Relaxed structures from a DFT study of a free-standing (110) film of 10 cation layers cut from rock salt (Fm-3m) ZnO; bare

They can include metastable forms, forms that only their symmetry keeps from distorting, and reference structures, such as a clean host or a free molecule. Many lattices were held, and may come from another functional. Learned potentials proposed many of the starting structures, and made any amorphous part.

A film (10 O and 10 Zn atoms), relaxed in r2SCAN+rVV10:
20
Lattice="3.0118 0 0 0 4.2594 0 0 0 27.4" pbc="T T F"
O 2.997 2.116 6.982
Zn 2.999 4.242 7.047
Zn 1.492 2.114 8.336
O 1.493 4.246 8.406
O 3 2.116 9.948
Zn 3.001 4.245 9.974
Zn 1.496 2.116 11.421
O 1.495 4.247 11.439
O 3.002 2.117 12.949
Zn 3.003 4.246 12.961
Zn 1.498 2.116 14.44
O 1.497 4.247 14.451
O 3.003 2.117 15.961
Zn 3.004 4.245 15.979
Zn 1.498 2.116 17.426
O 1.496 4.247 17.452
O 3.004 2.117 18.994
Zn 3.004 4.244 19.064
Zn 1.499 2.112 20.353
O 1.498 4.246 20.418
